Relaxed surfaces of TmRhGe (Pnma)

Miller indices refer to the conventional cell with roughly a = 6.8 Å, b = 4.2 Å, c = 7.4 Å. A slab's termination, or an adsorbate's site, needn't be the most stable one. Unless it was free, the lattice is the bulk crystal's, which may come from another functional.

A (010) slab (8 Ge, 8 Rh and 8 Tm atoms), relaxed in RPBE with the first 12 atoms held:
24
Lattice="6.9034 0 0 0 7.5995 0 0 0 21.7665" pbc="T T F"
Rh 1.081 0.509 9.805
Ge 5.431 0.807 9.805
Ge 1.979 2.993 9.805
Rh 4.533 3.291 9.805
Tm 0.028 5.291 9.805
Tm 3.48 6.108 9.805
Tm 3.423 1.491 11.961
Tm 6.875 2.309 11.961
Rh 2.37 4.309 11.961
Ge 4.924 4.607 11.961
Ge 1.473 6.792 11.961
Rh 5.822 7.09 11.961
Ge 4.775 4.583 7.482
Ge 1.324 6.816 7.482
Tm 3.453 1.432 7.761
Tm 0.002 2.368 7.761
Rh 2.277 4.452 7.834
Rh 5.729 6.947 7.834
Rh 1.174 0.653 13.933
Rh 4.626 3.147 13.933
Tm 6.902 5.231 14.005
Tm 3.45 6.168 14.005
Ge 5.58 0.784 14.285
Ge 2.128 3.016 14.285

A (010) slab (8 Ge, 8 Rh and 8 Tm atoms), relaxed in RPBE with the first 12 atoms held:
24
Lattice="6.9034 0 0 0 7.5995 0 0 0 21.7665" pbc="T T F"
Ge 4.775 4.583 6.232
Ge 1.324 6.816 6.232
Tm 3.453 1.432 6.511
Tm 0.002 2.368 6.511
Rh 2.277 4.452 6.584
Rh 5.729 6.947 6.584
Rh 1.081 0.509 8.555
Ge 5.431 0.807 8.555
Ge 1.979 2.993 8.555
Rh 4.533 3.291 8.555
Tm 0.028 5.291 8.555
Tm 3.48 6.108 8.555
Tm 3.461 1.516 10.683
Tm 0.009 2.283 10.683
Ge 4.896 4.557 10.668
Ge 1.444 6.842 10.668
Rh 2.23 4.311 10.924
Rh 5.682 7.088 10.924
Rh 1.042 0.566 12.692
Rh 4.494 3.234 12.692
Tm 0.071 5.139 12.664
Tm 3.523 6.26 12.664
Ge 5.556 1.031 13.102
Ge 2.105 2.769 13.102

A (010) slab with C added as an adsorbate (1 C, 8 Ge, 8 Rh and 8 Tm atoms), relaxed in RPBE with the first 12 atoms held:
25
Lattice="6.9034 0 0 0 7.5995 0 0 0 21.7665" pbc="T T F"
Ge 4.775 4.583 6.232
Ge 1.324 6.816 6.232
Tm 3.453 1.432 6.511
Tm 0.002 2.368 6.511
Rh 2.277 4.452 6.584
Rh 5.729 6.947 6.584
Rh 1.081 0.509 8.555
Ge 5.431 0.807 8.555
Ge 1.979 2.993 8.555
Rh 4.533 3.291 8.555
Tm 0.028 5.291 8.555
Tm 3.48 6.108 8.555
Tm 3.415 1.466 10.619
Tm 6.876 2.295 10.672
Ge 4.894 4.628 10.656
Ge 1.43 6.755 10.698
Rh 2.234 4.261 10.908
Rh 5.619 7.184 10.882
Rh 4.346 3.322 12.638
Rh 0.889 0.412 12.7
Tm 0.052 5.01 12.776
Tm 3.658 6.289 12.77
Ge 2.031 2.58 13.012
C 5.912 7.021 13.16
Ge 5.472 1.307 13.282

A (010) slab with C added as an adsorbate (1 C, 8 Ge, 8 Rh and 8 Tm atoms), relaxed in RPBE with the first 12 atoms held:
25
Lattice="6.9034 0 0 0 7.5995 0 0 0 21.7665" pbc="T T F"
Ge 4.775 4.583 6.232
Ge 1.324 6.816 6.232
Tm 3.453 1.432 6.511
Tm 0.002 2.368 6.511
Rh 2.277 4.452 6.584
Rh 5.729 6.947 6.584
Rh 1.081 0.509 8.555
Ge 5.431 0.807 8.555
Ge 1.979 2.993 8.555
Rh 4.533 3.291 8.555
Tm 0.028 5.291 8.555
Tm 3.48 6.108 8.555
Tm 6.876 2.299 10.627
Ge 4.902 4.645 10.655
Ge 1.468 6.796 10.669
Tm 3.457 1.541 10.758
Rh 2.374 4.295 10.889
Rh 5.719 7.12 10.863
Rh 1.061 0.575 12.612
Rh 4.766 3.296 12.724
Tm 0.083 5.14 12.727
Tm 3.527 6.278 12.721
C 6.748 2.643 13.099
Ge 1.943 2.887 13.073
Ge 5.552 0.85 13.256
